Relaxed structures: Pnma NdScO3(100) on Fd-3m Ge(110)

1 cell of NdScO3(100) on 2 of Ge(110), with [001] along [001]; the film is strained by +1.6% and +0.0% in the plane and −0.9% along its normal. The learned potential PET-MAD placed the film on the substrate, for up to three pairs of terminations. DFT then relaxed up to 6 Å on each side of the interface, with the rest of the substrate held and the rest of the film rigid, and the same atoms of each slab alone.

The interface (44 Ge, 4 H, 14 Nd, 42 O and 14 Sc atoms), relaxed in r2SCAN+rVV10:
118
Lattice="0 5.658 0 -8.0016 0 0 0 0 56" pbc="T T F"
H -7.991 1.942 6.948
H -3.99 1.942 6.948
H -6 5.136 6.944
H -1.999 5.136 6.944
Ge -7.998 2.852 8.19
Ge -3.997 2.852 8.19
Ge -5.997 4.229 8.189
Ge -1.997 4.229 8.189
Ge -5.998 0.001 10.161
Ge -1.997 0.001 10.161
Ge -7.998 1.418 10.161
Ge -3.997 1.418 10.161
Ge -8 2.829 12.163
Ge -3.999 2.829 12.163
Ge -5.999 4.246 12.163
Ge -1.998 4.246 12.163
Ge -6.001 0 14.164
Ge -2 0 14.164
Ge -4.001 1.415 14.164
Ge 0 1.415 14.164
Ge -4.001 2.829 16.164
Ge 0 2.829 16.164
Ge -6.001 4.244 16.164
Ge -2 4.244 16.164
Ge -6.001 0 18.165
Ge -2 0 18.165
Ge -4.001 1.415 18.165
Ge 0 1.415 18.165
Ge -4.001 2.829 20.165
Ge 0 2.829 20.165
Ge -6.001 4.244 20.165
Ge -2 4.244 20.165
Ge -6.001 0 22.165
Ge -2 0 22.165
Ge -4.001 1.415 22.165
Ge 0 1.415 22.165
Ge -4.001 2.84 24.155
Ge 0 2.809 24.177
Ge -6.013 4.24 24.172
Ge -1.988 4.24 24.172
Ge -4.001 1.429 26.142
Ge -6 0.022 26.163
Ge -2.002 0.023 26.162
Ge 0 1.458 26.229
Ge -5.905 4.122 28.073
Ge -2.097 4.123 28.072
Ge -4 2.509 28.322
Ge -0.001 2.716 28.355
O -5.799 5.07 29.736
O -2.204 5.071 29.736
Nd 0 0.381 30.515
Nd -4.002 0.566 30.996
Sc -5.954 3.349 30.957
Sc -2.05 3.348 30.953
O -0.001 3.829 31.199
O -4.002 2.901 31.294
O -6.369 1.499 31.776
O -1.631 1.5 31.781
O -5.723 4.426 32.637
O -2.282 4.425 32.633
O -3.999 1.039 33.431
Nd -0.007 3.409 33.495
Sc -5.995 0.547 33.662
Sc -2.007 0.541 33.662
O -8 0.015 33.909
Nd -4.004 3.395 33.89
O -6.421 2.246 34.785
O -1.587 2.228 34.797
O -5.585 5.102 35.4
O -2.397 5.053 35.392
Nd -7.999 0.597 36.235
O -4.03 2.816 36.302
Sc -6.003 3.372 36.528
Sc -2.001 3.372 36.527
Nd -4.006 0.489 36.817
O -7.978 3.924 36.754
O -6.416 1.639 37.651
O -1.604 1.689 37.658
O -5.607 4.518 38.267
O -2.42 4.47 38.274
Nd -0.005 3.314 39.11
O -3.976 1.094 39.171
Sc -6.002 0.541 39.397
Sc -2 0.541 39.396
O -0.029 5.644 39.623
Nd -3.998 3.427 39.689
O -6.402 2.223 40.535
O -1.584 2.274 40.525
O -5.585 5.102 41.142
O -2.397 5.053 41.134
Nd -7.999 0.597 41.977
O -4.03 2.816 42.045
Sc -6.003 3.372 42.27
Sc -2.001 3.372 42.27
O -7.978 3.924 42.497
Nd -4.006 0.489 42.559
O -6.416 1.639 43.393
O -1.604 1.689 43.401
O -5.607 4.518 44.009
O -2.42 4.47 44.016
Nd -0.016 3.324 44.868
O -4.012 1.076 45.044
Sc -6.029 0.514 45.18
Sc -2.001 0.511 45.18
O -0.017 5.642 45.381
Nd -4.017 3.471 45.476
O -6.405 2.261 46.282
O -1.623 2.254 46.284
O -5.625 5.007 46.903
O -2.406 5.004 46.897
Nd -0.013 0.504 47.902
O -4.015 2.981 47.949
Sc -6.112 3.203 48.008
Sc -1.92 3.2 48.007
Nd -4.015 0.643 48.243
O -0.015 3.877 48.334
O -6.133 1.419 48.948
O -1.899 1.417 48.947

The strained slab of Pnma NdScO3(100) alone (14 Nd, 42 O and 14 Sc atoms), relaxed in r2SCAN+rVV10:
70
Lattice="0 5.658 0 -8.0016 0 0 0 0 33.6" pbc="T T F"
O -5.863 5.322 7.342
O -2.139 5.322 7.341
O -4.001 2.807 7.916
Nd 0.001 0.398 8.068
Sc -5.891 3.534 8.239
Sc -2.112 3.534 8.236
O -0.001 3.782 8.339
Nd -4.001 0.571 8.402
O -6.438 1.74 9.344
O -1.564 1.737 9.347
O -5.564 4.47 9.969
O -2.438 4.466 9.967
Nd -0.005 3.234 10.726
O -3.999 1.144 10.825
Sc -5.993 0.562 11.044
Sc -2.007 0.555 11.044
O -8 5.594 11.16
Nd -4.004 3.426 11.38
O -6.459 2.218 12.214
O -1.549 2.2 12.225
O -2.397 5.046 12.789
O -5.585 5.096 12.797
Nd -7.999 0.591 13.632
O -4.03 2.809 13.7
Sc -6.003 3.366 13.925
Sc -2.001 3.366 13.924
Nd -4.006 0.483 14.214
O -7.977 3.918 14.152
O -6.415 1.633 15.048
O -1.604 1.682 15.055
O -5.607 4.511 15.664
O -2.42 4.463 15.671
Nd -0.005 3.307 16.507
O -3.976 1.087 16.568
Sc -6.001 0.535 16.794
Sc -2 0.535 16.793
O -0.029 5.637 17.02
Nd -3.998 3.421 17.086
O -6.402 2.217 17.931
O -1.584 2.268 17.922
O -2.397 5.046 18.531
O -5.585 5.096 18.539
Nd -7.999 0.591 19.374
O -4.03 2.809 19.442
Sc -6.003 3.366 19.667
Sc -2.001 3.366 19.667
O -7.977 3.918 19.894
Nd -4.006 0.483 19.956
O -6.415 1.633 20.79
O -1.604 1.682 20.798
O -5.607 4.511 21.406
O -2.42 4.463 21.413
Nd -0.016 3.317 22.265
O -4.011 1.07 22.441
Sc -6.029 0.508 22.577
Sc -2.001 0.504 22.577
O -0.017 5.636 22.778
Nd -4.017 3.464 22.873
O -1.622 2.248 23.681
O -6.405 2.255 23.679
O -5.625 5 24.3
O -2.406 4.997 24.294
Nd -0.013 0.498 25.299
O -4.015 2.975 25.346
Sc -6.112 3.197 25.405
Sc -1.92 3.194 25.404
Nd -4.014 0.637 25.64
O -0.014 3.87 25.731
O -6.133 1.413 26.345
O -1.899 1.411 26.344
